Relaxed surfaces of TiHf2O6 (Pbcn)

Miller indices refer to the conventional cell with roughly a = 14.5 Å, b = 5.6 Å, c = 5.1 Å. A slab's termination, or an adsorbate's site, needn't be the most stable one. Unless it was free, the lattice is the bulk crystal's, which may come from another functional.

A (311) slab (24 Hf, 72 O and 12 Ti atoms), relaxed in RPBE:
108
Lattice="7.7341 0 0 2.6762 18.587 0 0 0 23.8375" pbc="T T F"
O 2.104 11.128 7.521
O 6.365 4.823 7.799
O 3.34 13.616 7.875
O 3.963 0.825 8.032
O 6.8 10.136 8.033
O 3.4 3.918 8.058
O 5.671 16.698 8.099
O 7.332 7.349 8.201
O 2.84 16.497 8.178
O 8.024 13.386 8.416
O 4.521 7.084 8.614
Hf 3.698 11.762 8.555
O 1.102 0.681 8.685
Ti 6.085 8.549 8.671
Hf 8.307 11.288 8.727
Hf 9.67 14.74 8.74
Hf 2.634 2.222 8.768
O 0.758 3.343 8.825
O 4.152 9.597 8.792
O 7.946 16 8.813
Hf 4.781 5.02 8.937
Hf 7.903 5.483 8.885
Ti 7.11 17.89 8.92
Hf 6.36 14.712 9.055
Ti 4.133 17.299 9.061
Hf 7.148 1.85 9.328
Ti 3.049 8.19 9.373
O 5.502 12.727 9.408
O 1.996 6.416 9.614
O 6.123 0.085 9.682
O 1.446 9.283 9.653
O 5.486 3.004 9.811
O 4.677 15.464 10.016
O 2.428 11.968 10.062
O 5.99 18.028 10.343
O 6.699 5.571 10.431
O 6.346 8.697 10.548
O 9.844 14.774 10.748
O 2.824 2.376 10.76
O 7.584 11.206 10.793
O 3.939 4.965 10.987
O 7.029 14.31 10.999
O 3.324 17.342 10.969
O 3.449 7.967 11.15
O 7.67 1.702 11.239
Hf 8.202 9.272 11.432
Hf 6.072 12.419 11.405
Ti 2.506 5.999 11.513
O 4.613 10.933 11.646
Hf 4.648 2.97 11.68
Ti 3.859 15.488 11.686
Hf 9.481 18.329 11.747
O 1.217 4.669 11.808
O 8.031 16.906 11.872
O 8.399 7.273 12.03
O 4.261 13.622 11.966
Hf 2.811 12.199 12.091
O 5.003 1.008 12.192
Hf 4.969 8.972 12.158
Ti 8.434 15.04 12.151
Ti 7.111 5.942 12.325
Hf 1.414 2.669 12.405
Hf 6.221 18.109 12.433
O 1.947 10.239 12.599
O 6.167 3.974 12.687
O 5.264 16.219 12.838
O 5.677 6.976 12.851
O 8.968 13.186 12.869
O 2.033 0.735 13.045
O 6.793 9.566 13.078
O 2.448 15.754 13.089
O 3.271 3.245 13.289
O 2.917 6.37 13.407
O 6.303 12.5 13.495
O 7.616 15.064 13.821
O 9.865 18.56 13.775
O 4.13 8.937 14.026
O 0.437 2.658 14.184
O 7.62 5.525 14.223
O 3.494 11.857 14.155
O 6.791 17.801 14.43
Ti 6.568 3.751 14.465
Hf 2.468 10.091 14.509
Ti 8.16 13.229 14.776
Hf 5.933 15.816 14.782
Hf 4.835 6.921 14.9
Ti 5.183 12.638 14.917
O 5.465 2.344 15.045
Hf 1.713 6.458 14.952
O 8.858 8.598 15.012
O 4.347 14.528 15.024
Hf 1.309 0.653 15.111
Hf 6.982 9.719 15.07
Hf 2.623 15.788 15.097
Ti 3.532 3.392 15.167
O 5.096 4.857 15.223
O 8.514 11.26 15.152
Hf 5.919 0.179 15.283
O 4.268 17.142 15.422
O 2.284 4.592 15.637
O 6.622 13.83 15.739
O 9.452 14.031 15.659
O 2.816 1.805 15.805
O 6.217 8.023 15.779
O 5.653 11.116 15.805
O 3.252 7.118 16.039
O 8.953 16.912 15.963
O 7.513 0.813 16.316

A (311) slab with H added as an adsorbate (1 H, 24 Hf, 72 O and 12 Ti atoms, net moment 1 μB), relaxed in RPBE with the first 69 atoms held:
109
Lattice="7.7341 0 0 2.6762 18.587 0 0 0 23.8375" pbc="T T F"
O 2.104 11.128 6.271
O 6.365 4.823 6.549
O 3.34 13.616 6.625
O 3.963 0.825 6.782
O 3.4 3.918 6.808
O 6.8 10.136 6.783
O 5.671 16.698 6.849
O 2.84 16.497 6.928
O 7.332 7.349 6.951
O 8.024 13.386 7.166
Hf 3.698 11.762 7.305
O 1.102 0.681 7.435
O 4.521 7.084 7.364
Ti 6.085 8.549 7.421
Hf 2.634 2.222 7.518
O 4.152 9.597 7.542
Hf 8.307 11.288 7.477
Hf 9.67 14.74 7.49
O 0.758 3.343 7.575
Hf 7.903 5.483 7.635
O 7.946 16 7.563
Hf 4.781 5.02 7.687
Ti 7.11 17.89 7.67
Hf 6.36 14.712 7.805
Ti 4.133 17.299 7.811
Hf 7.148 1.85 8.078
Ti 3.049 8.19 8.123
O 5.502 12.727 8.158
O 6.123 0.085 8.432
O 1.996 6.416 8.364
O 1.446 9.283 8.403
O 5.486 3.004 8.561
O 2.428 11.968 8.812
O 4.677 15.464 8.766
O 5.99 18.028 9.093
O 6.699 5.571 9.181
O 6.346 8.697 9.298
O 2.824 2.376 9.51
O 7.584 11.206 9.543
O 9.844 14.774 9.498
O 3.939 4.965 9.737
O 7.029 14.31 9.749
O 3.324 17.342 9.719
O 3.449 7.967 9.9
O 7.67 1.702 9.989
Hf 8.202 9.272 10.182
Hf 6.072 12.419 10.155
Ti 2.506 5.999 10.263
Hf 4.648 2.97 10.43
O 4.613 10.933 10.396
Ti 3.859 15.488 10.436
Hf 9.481 18.329 10.497
O 1.217 4.669 10.558
O 8.031 16.906 10.622
O 4.261 13.622 10.716
O 8.399 7.273 10.78
Hf 2.811 12.199 10.841
O 5.003 1.008 10.942
Hf 4.969 8.972 10.908
Ti 8.434 15.04 10.901
Ti 7.111 5.942 11.075
Hf 1.414 2.669 11.155
Hf 6.221 18.109 11.183
O 1.947 10.239 11.349
O 6.167 3.974 11.437
O 5.677 6.976 11.601
O 8.968 13.186 11.619
O 5.264 16.219 11.588
O 2.033 0.735 11.795
O 6.792 9.57 11.833
O 2.457 15.77 11.852
O 3.264 3.239 12.046
O 2.926 6.371 12.171
O 6.325 12.514 12.253
O 9.817 18.563 12.546
O 7.662 15.111 12.639
O 4.131 8.941 12.782
O 0.423 2.614 12.94
O 3.5 11.86 12.913
O 7.657 5.526 13.016
Ti 6.595 3.852 13.226
O 6.843 17.778 13.218
Hf 2.469 10.097 13.257
Ti 8.141 13.238 13.513
Hf 5.929 15.808 13.513
Hf 4.834 6.931 13.645
Hf 1.728 6.469 13.714
Ti 5.191 12.615 13.675
O 5.401 2.339 13.832
O 8.867 8.6 13.774
Hf 6.997 9.709 13.819
O 4.304 14.539 13.76
Hf 2.653 15.723 13.807
Hf 1.25 0.677 13.855
Ti 3.517 3.381 13.92
O 8.517 11.265 13.902
Hf 5.826 0.366 13.959
O 5.088 4.86 13.974
O 4.229 17.146 14.162
O 2.289 4.587 14.407
O 9.435 14.043 14.441
O 6.223 8.022 14.533
O 6.576 13.857 14.485
O 2.773 1.783 14.56
O 5.662 11.106 14.562
O 3.266 7.117 14.807
O 8.943 16.933 14.952
O 7.435 0.758 15.089
H 9.338 17.198 15.801

A (311) slab with H added as an adsorbate (1 H, 24 Hf, 72 O and 12 Ti atoms, net moment 1 μB), relaxed in RPBE with the first 69 atoms held:
109
Lattice="7.7341 0 0 2.6762 18.587 0 0 0 23.8375" pbc="T T F"
O 2.104 11.128 6.271
O 6.365 4.823 6.549
O 3.34 13.616 6.625
O 3.963 0.825 6.782
O 3.4 3.918 6.808
O 6.8 10.136 6.783
O 5.671 16.698 6.849
O 2.84 16.497 6.928
O 7.332 7.349 6.951
O 8.024 13.386 7.166
Hf 3.698 11.762 7.305
O 1.102 0.681 7.435
O 4.521 7.084 7.364
Ti 6.085 8.549 7.421
Hf 2.634 2.222 7.518
O 4.152 9.597 7.542
Hf 8.307 11.288 7.477
Hf 9.67 14.74 7.49
O 0.758 3.343 7.575
Hf 7.903 5.483 7.635
O 7.946 16 7.563
Hf 4.781 5.02 7.687
Ti 7.11 17.89 7.67
Hf 6.36 14.712 7.805
Ti 4.133 17.299 7.811
Hf 7.148 1.85 8.078
Ti 3.049 8.19 8.123
O 5.502 12.727 8.158
O 6.123 0.085 8.432
O 1.996 6.416 8.364
O 1.446 9.283 8.403
O 5.486 3.004 8.561
O 2.428 11.968 8.812
O 4.677 15.464 8.766
O 5.99 18.028 9.093
O 6.699 5.571 9.181
O 6.346 8.697 9.298
O 2.824 2.376 9.51
O 7.584 11.206 9.543
O 9.844 14.774 9.498
O 3.939 4.965 9.737
O 7.029 14.31 9.749
O 3.324 17.342 9.719
O 3.449 7.967 9.9
O 7.67 1.702 9.989
Hf 8.202 9.272 10.182
Hf 6.072 12.419 10.155
Ti 2.506 5.999 10.263
Hf 4.648 2.97 10.43
O 4.613 10.933 10.396
Ti 3.859 15.488 10.436
Hf 9.481 18.329 10.497
O 1.217 4.669 10.558
O 8.031 16.906 10.622
O 4.261 13.622 10.716
O 8.399 7.273 10.78
Hf 2.811 12.199 10.841
O 5.003 1.008 10.942
Hf 4.969 8.972 10.908
Ti 8.434 15.04 10.901
Ti 7.111 5.942 11.075
Hf 1.414 2.669 11.155
Hf 6.221 18.109 11.183
O 1.947 10.239 11.349
O 6.167 3.974 11.437
O 5.677 6.976 11.601
O 8.968 13.186 11.619
O 5.264 16.219 11.588
O 2.033 0.735 11.795
O 6.791 9.573 11.833
O 2.444 15.784 11.856
O 3.277 3.221 12.048
O 2.928 6.364 12.167
O 6.298 12.511 12.255
O 7.145 0 12.548
O 7.618 15.092 12.611
O 4.127 8.938 12.782
O 3.492 11.862 12.917
O 0.462 2.562 12.957
O 7.66 5.523 12.991
Ti 6.56 3.79 13.243
O 6.791 17.82 13.196
Hf 2.462 10.09 13.258
Ti 8.147 13.25 13.521
Hf 5.899 15.782 13.525
Hf 4.83 6.932 13.645
Hf 1.719 6.444 13.704
Ti 5.171 12.625 13.673
Hf 1.363 0.705 13.788
O 8.863 8.598 13.772
Hf 6.99 9.716 13.82
O 4.304 14.557 13.794
Hf 2.591 15.823 13.85
O 5.468 2.289 13.919
Ti 3.58 3.394 13.919
O 8.513 11.273 13.901
Hf 5.786 0.203 13.952
O 5.089 4.85 13.989
O 4.252 17.196 14.163
O 2.313 4.566 14.395
O 9.418 14.077 14.429
O 6.213 8.029 14.531
O 6.586 13.845 14.49
O 2.833 1.746 14.557
O 5.654 11.116 14.559
O 3.261 7.105 14.802
O 9.007 17.04 14.795
O 7.523 0.845 15.233
H 7.625 0.16 15.916
